Relaxed structures from a DFT study of these cases:
- an O vacancy with added N near the interface of amorphous Al2O3 on amorphous InGaZnO4
- an O vacancy near the interface of amorphous Al2O3 on amorphous InGaZnO4

They can include metastable forms and reference structures, such as a clean host or a free molecule. Learned potentials proposed many of the starting structures, and made any amorphous part.

A periodic cell (Al52Ga20In20NO157Zn20, charge +2, net moment 1 μB), relaxed in HSE06:
270
Lattice="11 0 0 0 11 0 0 0 25.6374" pbc="T T T"
O 0.256 9.929 0.238
Ga 8.279 3.758 0.319
O 7.586 9.492 0.279
In 2.596 3.99 0.535
O 5.679 7.202 0.599
Zn 6.865 0.243 0.661
Zn 3.592 0.572 0.719
O 8.998 5.34 1.029
Ga 5.695 5.336 1.084
In 3.59 7.566 1.088
O 1.409 7.733 1.129
In 9.418 9.112 1.118
O 5.908 3.273 1.2
In 10.972 6.153 1.169
O 3.846 5.435 1.349
O 9.06 2.691 1.614
Zn 10.974 2.895 1.643
O 3.362 9.814 1.603
O 0.411 0.97 1.733
O 3.094 2.255 1.654
Zn 1.488 9.693 1.798
O 5.668 0.371 2.218
O 0.911 4.476 2.225
O 9.716 7.532 2.535
Ga 5.831 2.139 2.588
O 8.845 10.527 2.648
O 6.419 5.642 2.857
Zn 8.463 5.814 2.864
Ga 10.417 0.333 3.121
O 4.406 7.781 3.091
Ga 2.926 2.068 3.448
In 4.405 9.968 3.434
Zn 8.857 2.875 3.524
O 0.47 9.751 3.479
O 1.158 6.73 3.721
O 7.156 2.031 3.872
O 4.658 2.75 3.912
Ga 10.843 7.989 3.933
Zn 5.026 4.772 3.984
Ga 1.364 4.88 3.996
O 3.042 0.414 4.18
O 9.282 4.604 4.205
Zn 2.972 7.164 4.265
In 6.136 7.457 4.261
In 7.625 0.015 4.427
O 10.114 1.563 4.413
O 1.738 3.02 4.419
O 6.176 9.538 4.426
O 3.242 5.229 4.623
Zn 1.699 10.22 4.94
O 7.992 7.042 5.008
O 3.074 8.885 5.123
Ga 5.791 2.474 5.51
O 6.208 4.289 5.527
Zn 0.143 2.75 5.637
O 10.776 8.17 5.729
O 0.824 4.851 5.884
In 8.286 5.122 5.889
O 8.916 10.26 5.868
O 5.181 6.872 6.086
O 6.759 1.079 6.165
In 2.784 4.026 6.341
O 4.204 2.398 6.621
Zn 0.359 6.53 6.648
In 8.774 8.302 6.596
O 1.073 10.774 6.71
In 4.035 8.351 6.876
Zn 2.839 0.911 7.002
In 9.978 0.36 7.248
O 1.551 2.535 7.196
O 9.787 2.485 7.151
Zn 5.701 5.401 7.294
O 9.464 6.359 7.297
O 4.323 10.43 7.315
O 1.921 7.588 7.527
O 7.479 4.506 7.736
O 7.047 8.854 7.744
Ga 1.024 9.186 7.665
In 6.472 10.875 7.789
O 4.014 4.54 8.087
O 10.277 9.149 8.282
In 8.069 2.642 8.494
O 8.371 0.477 8.643
Ga 4.37 2.67 8.578
In 0.243 3.091 8.724
O 6.072 1.992 8.785
Zn 8.568 5.649 8.911
O 4.238 8.323 8.994
O 3.326 1.144 9.063
O 2.033 9.738 9.246
Ga 3.935 10.236 9.179
O 10.899 1.077 9.345
O 5.89 6.097 9.329
O 9.498 3.995 9.532
In 6.296 8.143 9.542
Zn 2.358 7.707 9.574
Ga 10.057 8.179 9.848
Zn 1.618 0.497 9.912
O 1.649 4.009 9.95
Ga 4.394 5.234 9.887
O 8.401 7.315 9.921
O 5.688 10.39 9.92
O 0.493 7.098 10.162
O 4.323 3.441 10.446
In 9.368 0.391 10.602
Zn 6.119 1.423 10.639
O 8.033 1.97 10.848
O 3.208 6.361 10.789
Ga 2.671 3.03 11.209
O 9.701 9.419 11.151
In 1.082 5.505 11.339
O 2.032 1.365 11.561
In 9.063 3.605 11.597
Zn 7.939 7.036 11.78
O 3.503 9.207 11.833
O 7.818 5.166 11.912
O 6.042 8.285 11.968
O 10.973 3.583 12.09
Ga 4.319 7.351 12.085
Zn 5.144 10.2 12.179
O 5.24 1.1 12.264
O 5.317 5.823 12.545
O 10.19 0.419 12.649
O 2.404 4.111 12.717
Ga 0.933 1.01 12.969
Ga 9.977 9.324 13.025
Al 6.709 4.851 13.235
O 0.406 5.716 13.297
O 8.438 8.073 13.282
Ga 2.401 9.081 13.342
O 0.583 8.38 13.361
Zn 3.955 4.815 13.544
O 3.203 7.316 13.54
O 8.147 3.333 13.647
Al 0.763 3.986 13.672
Ga 5.855 1.893 13.759
O 5.519 3.658 13.767
Ga 6.727 8.44 13.876
N 7.794 2.097 13.953
O 1.691 10.703 13.952
O 6.259 10.185 14.096
O 0.827 2.293 14.203
Al 0.613 6.963 14.472
O 9.573 9.924 14.731
O 7.239 5.703 14.756
In 9.285 0.91 14.876
O 3.159 9.218 15.174
O 5.683 7.629 15.291
O 4.044 5.687 15.386
Al 3.567 7.496 15.365
O 5.236 1.38 15.454
O 0.811 4.316 15.53
O 10.174 7.125 15.472
O 1.887 6.764 15.654
Al 1.952 10.378 15.734
Al 6.123 10.867 15.72
O 3.017 3.345 15.832
Al 5.74 5.749 15.837
Al 8.579 6.402 15.771
Al 1.276 2.538 15.957
Al 2.404 5.051 16.05
Al 9.867 8.817 16.059
O 7.752 0.237 16.304
O 10.348 2.079 16.263
O 8.182 8.12 16.318
O 2.011 0.993 16.383
O 0.474 9.55 16.438
Al 4.524 2.717 16.451
O 5.666 4.091 16.671
O 8.745 4.947 16.793
O 5.513 9.693 16.852
Al 9.436 3.347 16.99
Al 6.526 8.182 16.965
O 3.895 7.627 17.32
O 7.812 2.707 17.382
O 6.606 6.309 17.37
Al 7.131 4.343 17.602
O 2.687 10.157 17.711
O 2.458 5.206 17.828
Al 7.774 1.032 17.871
Al 4.147 9.278 17.864
O 4.171 1.945 17.992
O 1.328 2.646 18.073
Al 2.514 1.048 18.18
Al 0.952 9.539 18.162
Al 2.726 6.845 18.388
O 10.016 3.404 18.646
O 1.338 7.87 18.595
O 6.354 0.454 18.695
O 6.76 8.439 18.732
O 10.187 9.036 18.651
O 9.294 0.764 18.75
Al 1.245 4.314 18.763
O 0.826 0.221 18.881
Al 10.82 1.801 18.884
O 0.053 5.604 18.911
Al 7.196 6.73 19.157
O 7.465 4.722 19.309
O 8.94 6.734 19.308
Al 10.682 7.348 19.302
Al 9.402 4.965 19.418
Al 5.016 1.464 19.532
O 4.525 9.292 19.64
Al 9.464 10.261 19.7
Al 6.334 9.913 19.835
O 3.248 0.83 19.938
O 3.454 6.692 19.987
O 1.932 4.225 20.417
O 5.935 6.342 20.35
O 5.946 2.776 20.459
O 7.96 10.172 20.517
O 0.454 1.93 20.562
Al 0.985 0.18 20.781
Al 6.106 4.59 20.84
Al 4.849 7.726 20.773
O 1.999 9.695 20.828
O 5.506 0.321 20.928
O 0.087 7.39 21.027
Al 3.708 10.376 20.999
O 9.77 4.667 21.09
O 10.416 10.412 21.126
Al 2.966 5.483 21.159
O 6.207 8.752 21.446
Al 1.339 3.001 21.578
O 4.374 4.548 21.689
Al 6.57 1.64 21.832
Al 1.623 8.155 21.802
Al 0.065 5.765 21.946
O 3.615 8.313 21.994
O 1.844 6.311 22.222
Al 7.579 9.609 22.154
O 8.227 2.34 22.265
O 7.159 4.863 22.322
Al 8.805 4.167 22.482
O 1.022 0.43 22.576
O 2.709 2.429 22.565
O 0.532 4.033 22.708
O 3.835 10.896 22.788
Al 10.585 10.241 22.914
O 6.987 0.105 23.005
Al 4.146 3.355 22.974
O 9.046 9.075 23.005
O 5.603 2.388 23.142
O 9.793 5.942 23.191
O 0.731 8.838 23.286
Al 2.474 0.83 23.368
O 5.016 6.498 23.504
Al 4.148 7.969 23.635
Al 6.55 5.801 23.718
Al 5.341 10.863 23.729
Al 9.276 7.479 23.818
Al 8.683 1.707 23.879
O 9.985 0.534 24.184
O 9.311 3.528 24.198
O 7.567 7.193 24.197
O 5.388 9.16 24.245
Al 0.09 3.951 24.378
O 4.082 3.515 24.724
O 2.835 8.091 24.766
O 2.151 0.546 25.023
Al 5.727 2.673 25.043
Al 1.04 8.409 25.031
O 6.679 4.637 25.088
O 5.182 0.847 25.197
O 7.494 1.968 25.183
Al 6.572 8.261 25.209
O 1.016 5.141 25.261
O 10.261 7.694 25.273
O 0.553 2.577 25.353
Al 0.438 0.759 25.518

A periodic cell (Al52Ga20In20NO157Zn20, charge +1), relaxed in HSE06:
270
Lattice="11 0 0 0 11 0 0 0 25.6374" pbc="T T T"
O 7.573 9.489 0.245
O 0.244 9.932 0.24
Ga 8.273 3.752 0.334
In 2.571 3.98 0.517
O 5.678 7.204 0.619
Zn 6.877 0.244 0.658
Zn 3.544 0.565 0.685
Ga 5.679 5.33 1.087
O 8.98 5.328 1.066
In 10.951 6.149 1.148
In 3.567 7.543 1.071
O 1.384 7.732 1.111
In 9.402 9.102 1.089
O 5.867 3.245 1.193
O 3.828 5.422 1.309
O 3.07 2.236 1.634
O 9.056 2.684 1.64
Zn 10.964 2.9 1.646
O 3.346 9.811 1.57
O 0.377 0.973 1.754
Zn 1.47 9.672 1.811
O 0.917 4.482 2.185
O 5.762 0.314 2.289
O 9.682 7.526 2.512
Ga 5.82 2.116 2.584
O 8.823 10.549 2.572
O 6.393 5.593 2.861
Zn 8.451 5.794 2.921
Ga 10.388 0.307 3.142
O 4.347 7.73 3.069
Ga 2.88 2.043 3.432
In 4.332 9.909 3.431
O 0.438 9.73 3.478
Zn 8.853 2.838 3.558
O 1.128 6.72 3.685
O 7.157 2.027 3.851
O 4.625 2.692 3.898
Ga 10.8 7.967 3.919
Zn 5.019 4.704 3.998
Ga 1.381 4.876 3.964
O 2.965 0.37 4.111
O 9.285 4.552 4.255
Zn 2.934 7.136 4.27
In 6.062 7.373 4.287
In 7.459 10.94 4.258
O 1.669 3.01 4.357
O 6.077 9.438 4.422
O 10.112 1.463 4.543
O 3.233 5.195 4.59
O 7.932 6.952 5.008
Zn 1.665 10.194 4.971
O 3.041 8.863 5.105
Ga 5.721 2.419 5.533
O 6.177 4.225 5.542
Zn 0.133 2.914 5.648
O 10.685 8.12 5.702
O 8.797 10.144 5.656
O 0.852 4.889 5.863
In 8.229 5.046 5.934
O 6.657 0.957 6.06
O 5.105 6.834 6.119
In 2.794 4.044 6.378
O 4.146 2.338 6.602
In 8.723 8.259 6.598
In 9.834 0.522 6.738
Zn 0.308 6.535 6.666
O 0.935 10.78 6.682
In 3.961 8.329 6.9
Zn 2.763 0.929 7.063
O 9.737 2.612 7.096
O 1.502 2.556 7.185
O 9.423 6.294 7.325
O 4.243 10.397 7.318
Zn 5.619 5.387 7.403
O 1.837 7.667 7.499
O 7.424 4.454 7.78
O 7.046 8.813 7.8
Ga 0.897 9.261 7.751
In 6.431 10.833 7.75
O 3.97 4.49 8.063
O 10.158 9.025 8.297
O 8.433 0.47 8.383
In 8.056 2.6 8.541
Ga 4.352 2.707 8.602
O 6.045 1.95 8.749
In 0.209 3.061 8.756
Zn 8.571 5.531 8.949
O 4.209 8.318 9.033
O 3.317 1.137 9.075
Ga 3.904 10.213 9.195
O 5.84 6.085 9.321
O 1.973 9.733 9.272
O 10.956 1.095 9.384
Zn 2.278 7.628 9.48
In 6.283 8.112 9.612
O 9.445 3.882 9.655
Ga 9.949 8.018 9.828
O 5.69 10.385 9.875
Zn 1.639 0.505 9.986
O 1.626 3.948 9.986
O 8.317 7.127 10.044
O 0.396 6.973 10.096
In 9.397 0.201 10.347
Ga 4.575 5.263 10.341
O 4.328 3.408 10.474
Zn 6.105 1.305 10.594
O 8.049 1.743 10.738
O 3.04 6.398 10.759
O 9.605 9.306 11.085
Ga 2.673 3.025 11.246
In 1.066 5.473 11.336
O 2.144 1.331 11.634
In 9.106 3.19 11.764
Zn 7.997 6.728 11.913
O 3.477 9.339 11.851
Ga 4.205 7.449 12.001
O 5.956 8.318 12.017
O 0.036 3.502 12.126
O 5.127 5.787 12.071
O 8.094 4.898 12.343
O 5.468 1.163 12.356
Zn 5.106 10.281 12.37
O 10.265 0.32 12.485
O 2.494 4.061 12.803
Ga 0.927 1.007 12.945
Ga 9.965 9.324 12.94
O 8.429 8.027 13.242
O 0.429 5.674 13.312
O 0.565 8.362 13.332
Ga 2.364 9.11 13.345
Zn 4.19 4.777 13.45
O 3.218 7.38 13.522
Al 0.811 3.945 13.692
Ga 6.234 1.993 13.766
N 8.243 2.329 13.819
Ga 6.731 8.432 13.824
O 5.837 3.783 13.878
Al 7.425 4.503 13.88
O 1.653 10.707 13.975
O 6.3 10.185 14.117
O 0.727 2.234 14.258
Al 0.604 6.954 14.459
O 9.568 9.931 14.653
O 8.524 3.442 14.815
In 9.423 0.925 14.862
O 7.344 5.868 14.941
O 3.176 9.241 15.173
O 4.101 5.713 15.311
Al 3.584 7.519 15.33
O 5.704 7.684 15.304
O 5.44 1.489 15.413
O 0.84 4.284 15.548
O 10.205 7.175 15.523
O 1.912 6.759 15.61
Al 1.985 10.402 15.735
Al 6.195 10.914 15.715
O 3.088 3.361 15.779
Al 5.757 5.847 15.893
Al 1.327 2.531 15.989
Al 2.456 5.051 16.001
Al 8.632 6.518 16.005
Al 9.896 8.895 16.02
O 7.828 0.289 16.289
O 2.132 1.015 16.345
O 10.413 1.97 16.425
Al 4.606 2.764 16.406
O 8.238 8.24 16.413
O 0.477 9.628 16.426
O 5.697 4.181 16.709
Al 9.403 3.372 16.774
O 5.529 9.76 16.853
O 8.782 5.041 16.98
Al 6.556 8.268 16.984
O 3.902 7.64 17.298
O 7.837 2.757 17.449
O 6.628 6.412 17.413
Al 7.151 4.371 17.665
O 2.703 10.176 17.698
O 2.433 5.219 17.782
Al 4.155 9.294 17.847
Al 7.812 1.073 17.865
O 4.25 1.972 17.937
O 1.426 2.653 18.016
Al 2.573 1.091 18.148
Al 0.961 9.585 18.149
Al 2.704 6.856 18.348
O 10.149 3.499 18.484
O 1.349 7.922 18.577
O 6.395 0.488 18.694
Al 10.835 1.826 18.715
Al 1.164 4.324 18.691
O 10.204 9.094 18.661
O 0.851 0.256 18.837
O 9.299 0.802 18.772
O 6.752 8.507 18.759
O 0.074 5.701 18.904
Al 7.191 6.795 19.187
Al 9.422 5.014 19.305
O 8.938 6.796 19.284
Al 10.683 7.417 19.298
O 7.45 4.777 19.353
Al 5.059 1.515 19.496
O 4.512 9.334 19.636
Al 9.451 10.301 19.702
Al 6.33 9.963 19.843
O 3.288 0.899 19.887
O 3.446 6.711 19.946
O 1.89 4.249 20.362
O 5.928 6.397 20.373
O 0.432 1.966 20.462
O 5.955 2.814 20.457
O 7.954 10.203 20.536
Al 0.95 0.232 20.738
Al 6.113 4.633 20.835
Al 4.816 7.769 20.755
O 2.012 9.767 20.833
O 5.505 0.366 20.913
O 9.756 4.697 21.004
O 0.077 7.456 21.024
Al 3.71 10.469 20.958
Al 2.939 5.492 21.102
O 10.412 10.429 21.118
Al 1.299 3.017 21.516
O 6.172 8.8 21.459
O 4.357 4.579 21.663
Al 6.566 1.673 21.832
Al 1.625 8.191 21.789
Al 0.044 5.787 21.876
O 3.58 8.277 21.996
O 1.813 6.307 22.176
Al 7.561 9.634 22.162
O 8.229 2.36 22.26
O 7.158 4.876 22.325
Al 8.828 4.207 22.44
O 0.986 0.509 22.537
O 2.686 2.469 22.524
O 0.463 4.017 22.665
O 3.821 10.932 22.767
Al 4.129 3.383 22.949
Al 10.582 10.274 22.898
O 6.96 0.124 23.01
O 9.035 9.094 22.997
O 5.589 2.414 23.137
O 9.759 5.956 23.121
Al 2.447 0.87 23.333
O 0.741 8.887 23.277
O 5.009 6.482 23.555
Al 4.13 7.949 23.63
Al 6.549 5.791 23.731
Al 5.317 10.862 23.729
Al 9.259 7.486 23.784
Al 8.681 1.741 23.876
O 9.973 0.549 24.184
O 9.298 3.551 24.2
O 7.558 7.193 24.193
O 5.357 9.156 24.24
Al 0.083 3.939 24.351
O 4.053 3.505 24.706
O 2.814 8.078 24.756
O 2.118 0.55 24.985
Al 5.704 2.673 25.038
Al 1.026 8.419 25.017
O 6.67 4.633 25.106
O 5.171 0.84 25.209
O 7.487 1.976 25.184
O 0.994 5.141 25.225
O 10.254 7.689 25.235
Al 6.548 8.253 25.201
O 0.539 2.578 25.353
Al 0.415 0.76 25.525

A periodic cell (Al52Ga20In20NO157Zn20, charge +1), relaxed in HSE06:
270
Lattice="11 0 0 0 11 0 0 0 25.6374" pbc="T T T"
O 7.57 9.469 0.218
O 0.249 9.906 0.221
Ga 8.291 3.754 0.316
In 2.573 3.962 0.503
O 5.679 7.189 0.629
Zn 6.937 0.235 0.695
Zn 3.538 0.556 0.695
In 9.398 9.081 1.046
Ga 5.676 5.31 1.069
O 8.976 5.328 1.075
In 3.565 7.524 1.071
O 1.381 7.718 1.123
O 5.833 3.229 1.172
In 10.947 6.137 1.165
O 3.826 5.402 1.298
O 3.052 2.221 1.643
O 9.081 2.68 1.608
Zn 10.99 2.885 1.627
O 3.326 9.819 1.594
O 0.38 0.953 1.723
Zn 1.448 9.663 1.815
O 0.916 4.476 2.179
O 5.801 0.3 2.342
O 8.766 10.594 2.446
O 9.641 7.545 2.508
Ga 5.789 2.125 2.57
O 6.373 5.579 2.845
Zn 8.429 5.821 2.921
Ga 10.334 0.303 3.068
O 4.291 7.711 3.063
Ga 2.835 2.042 3.441
Zn 8.842 2.88 3.51
O 0.378 9.739 3.466
In 4.246 9.893 3.475
O 1.045 6.719 3.688
O 7.149 2.09 3.809
O 4.587 2.696 3.877
Ga 10.736 7.987 3.931
Zn 4.973 4.707 3.959
Ga 1.335 4.883 3.965
O 2.896 0.378 4.149
In 7.348 10.935 4.112
O 9.317 4.569 4.242
Zn 2.867 7.122 4.236
O 1.619 3.023 4.348
In 6.011 7.351 4.263
O 6 9.409 4.427
O 10.097 1.472 4.463
O 3.193 5.197 4.564
O 7.9 6.93 4.954
Zn 1.572 10.204 5.006
O 2.932 8.85 5.072
Ga 5.703 2.454 5.488
O 6.158 4.258 5.507
O 8.736 10.1 5.455
Zn 0.125 2.972 5.648
O 10.626 8.152 5.72
O 6.574 0.927 5.923
O 0.848 4.936 5.89
In 8.251 5.048 5.918
O 5.042 6.864 6.088
In 2.779 4.087 6.387
In 9.756 0.556 6.452
In 8.647 8.261 6.513
O 4.142 2.384 6.573
Zn 0.275 6.581 6.699
O 0.802 10.776 6.701
In 3.859 8.345 6.859
Zn 2.749 0.98 7.043
O 9.745 2.612 7.02
O 1.498 2.554 7.152
O 4.119 10.445 7.231
Zn 5.627 5.407 7.33
O 9.382 6.355 7.333
O 1.73 7.744 7.566
In 6.355 10.86 7.628
O 7.445 4.457 7.732
O 7.046 8.854 7.721
Ga 0.826 9.35 7.888
O 3.986 4.536 8.026
O 8.425 0.46 8.121
In 8.08 2.591 8.455
Ga 4.401 2.746 8.541
O 6.083 1.957 8.635
O 10.13 9.135 8.608
In 0.234 3.04 8.755
O 4.187 8.37 8.938
Zn 8.532 5.549 8.971
O 3.316 1.213 9.086
Ga 3.882 10.277 9.128
O 5.942 6.101 9.225
O 1.983 9.81 9.331
Zn 2.321 7.662 9.52
In 6.281 8.153 9.515
O 10.949 1.162 9.594
O 9.428 3.825 9.584
O 5.683 10.461 9.683
O 1.684 3.925 9.928
In 9.358 10.956 9.936
Zn 1.661 0.55 10.107
Ga 10 7.952 10.07
O 8.375 7.088 10.168
Ga 4.719 5.288 10.307
O 0.53 7.02 10.302
O 4.505 3.427 10.386
Zn 6.125 1.268 10.509
O 8.095 1.53 10.595
O 3.249 6.454 10.73
Ga 2.827 3.036 11.142
O 9.801 9.414 11.269
In 1.272 5.435 11.428
In 9.188 2.948 11.628
O 6.022 8.376 11.605
O 2.159 1.432 11.71
Zn 7.448 6.506 11.898
Ga 4.343 7.532 11.934
O 3.536 9.358 11.894
O 5.437 5.88 12.005
O 10.944 3.793 12.088
O 5.444 1.027 12.27
O 8.074 4.63 12.317
Zn 5.354 10.108 12.362
O 2.732 4.253 12.49
O 10.129 1.218 12.859
Ga 9.9 8.943 13.033
Ga 0.975 1.253 13.089
O 8.41 7.75 13.233
Ga 2.419 9.157 13.335
Zn 4.205 5.024 13.378
O 0.647 8.335 13.417
O 0.752 5.703 13.509
O 3.444 7.329 13.526
Ga 5.907 1.944 13.726
Al 0.291 4.051 13.763
Al 7.337 4.132 13.785
O 7.778 2.387 13.948
O 5.619 3.754 13.86
O 1.577 10.757 13.951
O 6.368 10.07 14.173
O 1.1 2.602 14.307
Ga 7.252 8.484 14.434
O 9.501 9.912 14.537
Al 0.73 7.013 14.594
In 9.255 1.032 14.772
O 7.538 5.379 15.051
O 3.137 9.213 15.134
N 10.181 4.304 15.262
Al 3.735 7.511 15.335
O 5.274 1.398 15.402
O 4.209 5.684 15.395
O 5.835 7.524 15.355
O 10.224 7.212 15.565
O 2.029 6.741 15.705
Al 1.952 10.405 15.702
Al 6.158 10.883 15.741
Al 9.156 5.807 15.763
O 2.996 3.419 15.918
Al 5.903 5.709 15.922
Al 9.823 8.933 16.016
Al 1.319 2.5 16.089
Al 2.64 5.115 16.13
O 7.798 0.343 16.228
O 0.454 4.286 16.156
O 8.086 8.472 16.193
O 2.186 0.996 16.337
O 10.465 1.84 16.386
Al 4.552 2.732 16.435
O 0.441 9.625 16.387
O 5.739 4.056 16.767
Al 9.677 3.383 16.902
O 5.525 9.688 16.857
Al 6.555 8.153 17.042
O 8.877 5.058 17.344
O 3.926 7.628 17.326
O 8.004 2.76 17.355
O 6.62 6.325 17.49
Al 7.215 4.312 17.72
O 2.693 10.13 17.677
Al 7.872 1.084 17.829
O 2.457 5.207 17.875
Al 4.158 9.275 17.872
O 4.256 1.91 17.951
O 1.462 2.57 18.073
Al 0.94 9.546 18.109
Al 2.596 1.027 18.166
Al 2.711 6.864 18.392
O 10.266 3.419 18.627
O 1.338 7.91 18.581
O 10.165 9.049 18.604
O 6.45 0.483 18.668
Al 1.127 4.282 18.709
O 9.326 0.763 18.778
Al 10.889 1.741 18.815
O 6.805 8.465 18.777
O 0.867 0.175 18.871
O 0.069 5.694 18.91
Al 7.203 6.74 19.233
Al 9.415 5.012 19.3
Al 10.668 7.392 19.322
O 7.437 4.693 19.43
O 8.929 6.79 19.44
Al 5.084 1.467 19.5
O 4.544 9.297 19.642
Al 9.461 10.253 19.7
Al 6.366 9.928 19.839
O 3.317 0.832 19.894
O 3.445 6.705 19.983
O 1.877 4.217 20.377
O 5.925 6.356 20.404
O 0.477 1.871 20.53
O 5.949 2.76 20.476
O 7.975 10.186 20.552
Al 0.985 0.142 20.775
Al 6.122 4.585 20.845
Al 4.837 7.733 20.782
O 5.539 0.313 20.899
O 2.059 9.708 20.861
O 9.775 4.66 21.006
O 0.114 7.425 21.032
Al 3.75 10.419 20.979
Al 2.944 5.453 21.108
O 10.439 10.343 21.113
Al 1.315 2.985 21.534
O 6.197 8.763 21.464
O 4.359 4.533 21.667
Al 6.578 1.627 21.839
Al 1.653 8.139 21.807
Al 0.057 5.75 21.873
O 3.611 8.246 22.021
O 1.832 6.265 22.198
Al 7.574 9.602 22.172
O 8.237 2.323 22.263
O 7.164 4.832 22.338
Al 8.836 4.172 22.43
O 2.693 2.415 22.529
O 1.003 0.411 22.573
O 0.479 3.986 22.674
O 3.855 10.906 22.779
Al 4.136 3.334 22.948
Al 10.589 10.214 22.906
O 6.97 0.09 23.022
O 9.046 9.06 23.007
O 5.594 2.363 23.147
O 9.776 5.919 23.126
Al 2.464 0.819 23.34
O 0.745 8.823 23.286
O 5.017 6.442 23.579
Al 6.562 5.759 23.73
Al 4.143 7.911 23.651
Al 9.271 7.447 23.783
Al 5.337 10.832 23.761
Al 8.686 1.712 23.882
O 9.976 0.52 24.183
O 9.303 3.526 24.2
O 7.568 7.163 24.191
O 5.361 9.123 24.247
Al 0.086 3.93 24.352
O 4.057 3.469 24.701
O 2.822 8.052 24.769
O 2.133 0.524 24.993
Al 5.706 2.631 25.041
Al 1.032 8.384 25.023
O 6.689 4.616 25.113
O 5.186 0.804 25.245
O 7.493 1.952 25.19
O 0.991 5.132 25.232
O 10.257 7.656 25.239
Al 6.553 8.221 25.199
O 0.559 2.561 25.335
Al 0.421 0.739 25.501
